Relaxed structures from a DFT study of interstitial H near the interface of SiO2 on 4H-SiC(1-100)

They can include metastable forms and reference structures, such as a clean host or a free molecule. Learned potentials proposed many of the starting structures, and made any amorphous part.

A periodic cell (C160H9O138Si224, net moment 1 μB), relaxed in HSE06:
531
Lattice="12.3112 10.0772 0 -12.3112 10.0772 0 -0.1149 0.7693 25.09" pbc="T T T"
Si -4.683 5.169 0.196
Si 4.533 5.28 0.187
C -4.541 7.074 0.209
C 7.771 7.073 0.209
C -7.698 7.194 0.167
C 4.613 7.193 0.166
H -9.27 10.028 0.189
H 3.039 10.027 0.187
Si -4.681 15.245 0.198
Si 4.531 15.359 0.188
Si 1.484 5.291 0.326
C 1.495 7.181 0.252
Si 1.483 15.37 0.329
C 1.495 17.26 0.254
Si -1.559 5.144 0.369
C -1.564 7.036 0.382
Si -1.56 15.221 0.371
C -1.563 17.113 0.383
Si 3.032 2.785 1.132
C -3.157 4.541 1.141
Si -9.249 7.762 1.143
Si -6.14 7.772 1.065
Si 3.062 7.761 1.141
Si 6.171 7.771 1.064
Si 6.099 12.769 1.149
Si 3.03 12.863 1.133
C -3.157 14.618 1.145
C -6.231 14.655 1.063
C 6.078 14.655 1.061
Si -0.012 2.647 1.172
Si -3.123 2.696 1.24
C -0.006 4.534 1.186
C 3.04 4.678 1.195
Si -3.093 7.756 1.212
Si -0.026 7.758 1.197
Si 9.219 7.756 1.213
C -9.263 9.63 1.212
C -0.073 9.636 1.211
C 3.046 9.629 1.21
C -6.139 9.655 1.177
C -3.116 9.652 1.199
C 6.171 9.655 1.174
C 9.196 9.652 1.198
Si -0.013 12.724 1.173
Si -6.21 12.769 1.154
Si -3.123 12.773 1.244
C -0.007 14.611 1.189
C 3.038 14.756 1.196
Si -0.026 17.836 1.199
C -0.072 19.714 1.211
C 1.535 2.086 2.039
Si -7.714 10.28 2.035
Si 4.596 10.28 2.032
C -7.756 12.179 2.015
C 1.532 12.163 2.041
C 4.553 12.179 2.012
C -1.564 2.079 2.081
Si -10.807 10.271 2.054
Si -4.643 10.267 2.106
Si -1.585 10.262 2.11
Si 1.503 10.27 2.054
Si 7.667 10.267 2.102
Si 10.727 10.262 2.109
C -4.675 12.163 2.083
C -1.565 12.156 2.085
C 7.634 12.163 2.075
Si -6.2 5.218 2.881
Si -3.13 5.211 2.924
Si 6.113 5.217 2.883
C -6.16 7.117 2.862
C 3.056 7.137 2.927
C 6.151 7.116 2.861
Si -3.13 15.288 2.928
C 3.056 17.215 2.929
Si -0.025 5.199 2.957
Si 3.048 5.25 2.957
C -3.102 7.107 2.96
C -0.023 7.099 2.954
Si -0.027 15.277 2.959
Si 3.046 15.328 2.958
C -3.102 17.184 2.961
C -0.023 17.177 2.955
Si -1.568 2.702 3.84
Si 1.516 2.705 3.821
C -4.668 4.594 3.805
C -1.583 4.59 3.82
C 1.514 4.595 3.848
C 4.588 4.6 3.812
Si -4.647 7.735 3.82
Si -1.562 7.731 3.844
Si 1.515 7.746 3.832
Si 7.664 7.734 3.819
Si -7.706 7.752 3.791
Si 4.606 7.751 3.789
C -10.809 9.634 3.831
C -7.714 9.641 3.814
C 1.501 9.634 3.83
C 4.596 9.64 3.811
Si -7.739 12.786 3.805
Si -4.659 12.783 3.84
Si -1.569 12.78 3.844
Si 1.514 12.783 3.822
Si 4.57 12.787 3.802
Si 7.649 12.783 3.831
C -4.666 14.671 3.81
C -1.583 14.667 3.825
C 1.512 14.673 3.85
C 4.586 14.677 3.81
Si -1.562 17.808 3.846
Si 1.515 17.824 3.833
C -4.642 9.623 3.858
C -1.574 9.62 3.864
C 7.668 9.622 3.854
C 10.737 9.62 3.863
Si -0.029 0.184 4.728
C -0.027 2.08 4.712
Si -9.262 10.261 4.706
Si -6.187 10.264 4.716
Si -3.107 10.259 4.742
Si -0.031 10.261 4.728
Si 3.048 10.261 4.703
Si 6.123 10.263 4.711
Si 9.202 10.258 4.736
C -9.265 12.157 4.704
C -6.2 12.157 4.699
C -3.111 12.156 4.724
C -0.029 12.158 4.715
C 3.044 12.157 4.703
C 6.11 12.157 4.691
C 9.196 12.155 4.71
Si -4.657 5.227 5.586
Si -1.577 5.224 5.597
Si 1.505 5.225 5.62
Si 4.587 5.226 5.587
C -7.715 7.124 5.577
C -4.647 7.118 5.595
C -1.568 7.114 5.614
C 1.51 7.119 5.612
C 4.596 7.122 5.575
C 7.664 7.116 5.595
Si -4.655 15.301 5.592
Si -1.577 15.301 5.602
Si 1.503 15.303 5.622
Si 4.585 15.305 5.586
C -1.567 17.191 5.616
C 1.51 17.197 5.614
Si -0.036 2.704 6.483
C -3.113 4.595 6.476
C -0.046 4.594 6.495
C 3.051 4.595 6.496
Si -6.182 7.746 6.476
Si -3.107 7.743 6.493
Si -0.034 7.74 6.503
Si 3.057 7.74 6.484
Si 6.129 7.743 6.476
C -9.267 9.63 6.483
C -6.184 9.633 6.486
C -3.101 9.631 6.509
C -0.034 9.629 6.5
C 3.043 9.629 6.48
C 6.126 9.63 6.481
C 9.207 9.628 6.502
Si -9.271 12.781 6.475
Si -6.192 12.78 6.467
Si -3.106 12.781 6.497
Si -0.038 12.783 6.486
Si 3.038 12.782 6.472
Si 6.117 12.781 6.456
Si 9.198 12.782 6.478
C -6.194 14.668 6.469
C -3.11 14.67 6.486
C -0.046 14.672 6.501
C 3.049 14.673 6.497
C 6.115 14.669 6.463
Si -3.109 17.818 6.492
Si -0.033 17.819 6.507
Si 3.056 17.819 6.486
C -0.032 19.707 6.5
C -7.729 12.155 7.336
C 4.582 12.153 7.323
C 7.656 12.155 7.343
C -1.576 2.085 7.369
C 1.498 2.079 7.36
Si -10.806 10.262 7.379
Si -7.727 10.261 7.36
Si -4.644 10.263 7.375
Si -1.562 10.265 7.398
Si 1.503 10.261 7.374
Si 4.584 10.258 7.353
Si 7.666 10.261 7.367
Si 10.744 10.264 7.389
C -4.652 12.156 7.357
C -1.564 12.163 7.398
C 1.492 12.155 7.357
C -6.173 7.118 8.244
C 6.138 7.114 8.246
Si -6.193 15.3 8.236
Si 6.114 15.303 8.229
Si -3.112 5.23 8.253
Si -0.056 5.223 8.276
Si 3.05 5.22 8.281
C -3.106 7.122 8.269
C -0.044 7.116 8.285
C 3.059 7.115 8.269
Si -3.108 15.302 8.264
Si -0.055 15.302 8.284
Si 3.047 15.3 8.282
C -3.108 17.194 8.267
C -0.042 17.195 8.29
C 3.057 17.195 8.272
Si -1.587 2.713 9.144
Si 1.485 2.692 9.132
C -4.664 4.595 9.085
C 1.484 4.584 9.142
Si -7.695 7.735 9.143
Si -4.642 7.75 9.15
Si 1.508 7.74 9.143
Si 4.616 7.729 9.145
Si 7.669 7.745 9.15
C -7.723 9.619 9.124
C -4.636 9.635 9.147
C 4.59 9.612 9.118
C 7.673 9.63 9.138
Si -7.73 12.782 9.092
Si -4.653 12.784 9.124
Si 1.481 12.773 9.125
Si 4.585 12.781 9.073
Si 7.651 12.784 9.108
C -4.66 14.67 9.098
C 1.483 14.663 9.149
C -1.596 4.606 9.194
C 4.605 4.594 9.166
Si -1.584 7.747 9.184
C -10.813 9.633 9.158
C -1.557 9.636 9.176
C 1.497 9.627 9.152
C 10.746 9.632 9.165
Si -1.562 12.788 9.185
C -1.589 14.679 9.212
C 4.602 14.671 9.162
Si -1.588 17.822 9.18
Si 1.509 17.822 9.155
C 3.046 12.122 9.906
C 6.1 12.144 9.945
C -0.061 2.094 10.037
Si -9.256 10.237 10.019
Si 3.055 10.226 10.001
Si -6.191 10.264 9.995
Si -3.097 10.273 10.044
Si 6.122 10.261 9.984
Si 9.21 10.272 10.034
C -9.259 12.136 9.951
C -6.209 12.146 9.96
C -3.118 12.157 10.017
C 9.18 12.155 9.997
Si -0.025 10.265 10.085
C -0.018 12.171 10.109
Si -0.037 20.345 10.074
Si -4.671 5.234 10.829
Si -4.667 15.308 10.845
Si 1.479 5.226 10.903
C -7.649 7.114 10.928
C -4.635 7.134 10.931
C 1.514 7.119 10.913
C 4.659 7.109 10.938
C 7.674 7.13 10.934
Si 1.476 15.312 10.915
C 1.513 17.202 10.93
Si 4.647 5.213 10.974
Si -1.606 5.254 10.999
C -1.601 7.146 10.994
Si -1.602 15.33 11.019
Si 4.642 15.298 10.971
C -1.611 17.221 10.985
Si 3.03 12.775 11.602
C 3.032 4.585 11.733
Si -6.243 12.75 11.71
Si -9.292 12.774 11.689
Si 6.058 12.753 11.694
C 3.029 14.663 11.732
Si -0.074 2.733 11.837
C -3.2 4.561 11.762
Si -0.023 7.748 11.804
Si 3.094 7.697 11.761
Si -6.139 7.807 11.829
Si 6.173 7.803 11.833
C -9.237 9.571 11.795
C 3.07 9.568 11.782
C -6.18 9.681 11.763
C -3.09 9.693 11.831
C 6.132 9.676 11.75
C 9.213 9.695 11.824
Si -3.102 12.761 11.788
Si 9.189 12.759 11.766
C -3.198 14.641 11.788
C 6.201 14.625 11.837
Si -0.043 17.833 11.799
Si 3.107 17.777 11.771
C -0.061 4.631 11.897
Si -3.14 7.818 11.866
C -0.017 9.615 11.884
Si -0.015 12.827 11.924
C -6.106 14.623 11.854
C -0.053 14.724 11.928
Si -3.143 17.897 11.864
C -0.038 19.686 11.87
C 1.491 1.965 12.394
Si 4.587 10.279 12.637
C -7.785 12.177 12.638
C -4.704 12.196 12.622
C 4.51 12.169 12.577
C 7.591 12.2 12.613
C -1.602 2.079 12.68
Si -10.761 10.22 12.668
Si 1.571 10.221 12.685
Si -7.726 10.279 12.665
Si -4.663 10.332 12.66
Si 7.642 10.336 12.651
C 1.614 12.127 12.652
C -1.577 12.158 12.71
Si -1.548 10.285 12.787
Si 10.755 10.284 12.78
O -3.618 4.941 13.116
O -3.623 15.028 13.141
O 3.207 6.933 13.225
O 3.28 16.998 13.219
O -0.013 7.061 13.3
O -0.085 17.178 13.301
Si 3.005 5.333 13.416
Si 2.984 15.41 13.434
O -5.919 7.512 13.457
O 6.393 7.507 13.464
O -3.335 7.566 13.497
Si -5.159 14.519 13.523
Si 7.152 14.522 13.492
O -3.337 17.655 13.497
Si 0.088 5.463 13.588
Si 0.076 15.588 13.614
H -1.643 2.489 13.697
H -1.647 12.548 13.735
O 2.126 12.597 13.933
O -4.982 12.907 13.859
O 7.312 12.913 13.852
H 4.627 9.828 14.042
H -7.686 9.814 14.066
Si 3.765 12.858 14.113
O 1.573 5.093 14.152
O -10.581 9.7 14.193
O -4.693 9.732 14.176
O 1.749 9.718 14.215
O 7.608 9.742 14.169
O 1.56 15.325 14.177
O 4.079 4.482 14.28
Si -4.644 8.107 14.325
Si 7.666 8.119 14.328
Si -8.289 12.906 14.256
O 3.996 14.482 14.309
O -1.474 9.818 14.358
O 10.839 9.837 14.359
O -9.858 12.539 14.577
H 1.884 3.233 14.67
O -5.688 5.128 14.818
O -0.888 5.085 14.816
O -0.91 15.196 14.83
O -5.722 15.133 14.872
O 4.223 12.178 15.479
O -7.514 12.367 15.543
Si 1.807 19.092 15.647
O 2.842 7.761 15.749
Si 1.8 9.015 15.665
O 2.838 17.831 15.742
O -4.625 7.842 15.92
O 7.687 7.864 15.923
Si -1.094 9.431 15.89
Si -1.088 19.502 15.885
O 0.272 8.547 15.967
O 0.282 18.626 15.968
Si -0.896 4.688 16.387
Si -0.897 14.799 16.398
Si 6.162 15.243 16.36
Si -6.119 15.292 16.43
O -1.224 3.108 16.464
O -7.183 6.41 16.482
O 5.175 6.48 16.482
O -1.248 13.222 16.485
O -2.321 8.704 16.619
O -2.317 18.776 16.611
O -9.94 10.129 16.697
O 2.327 10.117 16.741
Si -8.28 7.529 16.832
Si 4.044 7.561 16.836
O -0.763 10.735 16.761
O 11.555 10.711 16.784
Si 4.26 12.928 16.912
Si -7.907 12.97 17
O 5.555 13.866 16.951
O 3.049 3.786 17.081
O 0.565 4.901 17.098
O -7.628 9.02 17.088
O 4.671 9.06 17.091
O 3.026 13.945 17.12
O 0.552 15.023 17.116
O -4.69 15.385 17.107
O -4.781 5.255 17.162
O -2.075 5.464 17.152
Si -3.777 8.368 17.235
Si 8.539 8.383 17.239
O -2.03 15.595 17.206
O -6.746 14.046 17.264
Si -0.563 2.036 17.478
Si -0.569 12.135 17.468
O 0.988 2.409 17.729
Si -8.654 10.159 17.693
Si 3.632 10.174 17.713
O 0.982 12.517 17.708
Si 1.629 3.892 17.829
Si 1.597 14.01 17.843
O -8.027 11.639 17.916
O 4.238 11.662 17.924
Si -3.458 5.538 17.995
O -4.508 9.644 17.971
O 7.808 9.663 17.97
Si -3.423 15.651 18.02
O 3.301 7.134 18.215
O 3.288 17.196 18.217
O -3.615 7.142 18.319
O -3.613 17.253 18.347
O -1.24 2.14 18.929
O -1.229 12.212 18.93
O -3.425 4.379 19.143
O -9.092 9.618 19.157
O 3.225 9.625 19.182
O -3.432 14.473 19.15
O 1.883 4.32 19.365
O 1.847 14.409 19.384
Si -8.957 8.045 19.546
Si -4.281 10.219 19.506
Si 8.032 10.224 19.51
Si 3.362 8.048 19.553
O -2.712 9.808 19.648
O 9.6 9.814 19.651
O -4.412 11.882 19.779
O 7.902 11.883 19.792
O -7.487 7.803 20.157
O 4.833 7.798 20.159
Si -3.747 13.349 20.31
Si 8.57 13.347 20.315
O -0.597 8.188 20.362
O -0.6 18.269 20.364
Si -1.009 2.184 20.53
O 2.101 7.659 20.454
O -5.291 9.335 20.476
O 7.024 9.335 20.476
Si -1.013 12.258 20.532
O 2.095 17.739 20.453
Si -1.626 9.396 20.765
Si -1.625 19.477 20.767
Si 1.249 4.352 20.853
Si 1.228 14.433 20.874
O 0.225 3.11 20.992
O 0.443 5.758 21.016
O 0.209 13.188 21.017
O 0.428 15.841 21.041
O -2.383 2.827 21.081
Si 0.639 7.368 21.062
Si -6.196 8.091 21.077
Si 6.122 8.09 21.08
O -0.772 10.745 21.067
O 11.542 10.749 21.066
O -2.392 12.897 21.075
Si 0.634 17.45 21.067
O -5.375 6.698 21.255
O 6.941 6.698 21.258
O -4.519 14.275 21.436
O 7.795 14.279 21.433
O 2.454 4.159 21.95
O -2.614 8.981 21.965
O 9.698 8.982 21.967
O 2.444 14.235 21.958
Si -4.508 5.663 22.169
Si -4.506 15.737 22.172
O -3.07 6.438 22.361
O -3.067 16.513 22.363
O -6.818 8.366 22.537
O 5.496 8.366 22.538
O 0.647 7.89 22.578
O 0.645 17.978 22.581
Si -2.927 7.897 23.085
O -9.371 8.982 23.142
O 2.94 8.979 23.14
Si -2.925 17.973 23.086
Si 2.749 4.514 23.502
Si 2.744 14.592 23.507
Si -7.832 8.939 23.631
Si 4.478 8.938 23.629
O -4.993 5.477 23.719
Si 1.41 8.791 23.66
O -11.547 10.302 23.705
O 0.76 10.296 23.703
O -4.99 15.552 23.722
Si 1.411 18.873 23.663
O 4.096 5.424 23.769
O -7.341 10.502 23.762
O 4.968 10.501 23.759
O 4.092 15.502 23.77
O 1.462 5.42 23.919
O -4.298 8.243 23.928
O 8.015 8.241 23.929
O -1.819 10.947 23.918
O 10.494 10.946 23.917
O -4.662 10.979 23.884
O 7.649 10.979 23.883
O 1.458 15.5 23.922
H -1.624 5.5 24.048
O -1.654 8.114 24.068
H -1.625 15.576 24.051
O -1.653 18.191 24.07
Si -0.329 1.035 24.586
O 2.864 3.268 24.576
Si -0.33 11.111 24.585
Si -6.135 11.198 24.577
Si 6.174 11.198 24.574
Si -3.241 11.285 24.626
Si 9.071 11.284 24.624
O 2.86 13.345 24.578
O -0.091 2.651 24.784
O -0.092 12.727 24.786
O -6.347 12.805 24.766
O 5.961 12.805 24.762
O -3.23 12.905 24.835
O 9.083 12.904 24.831
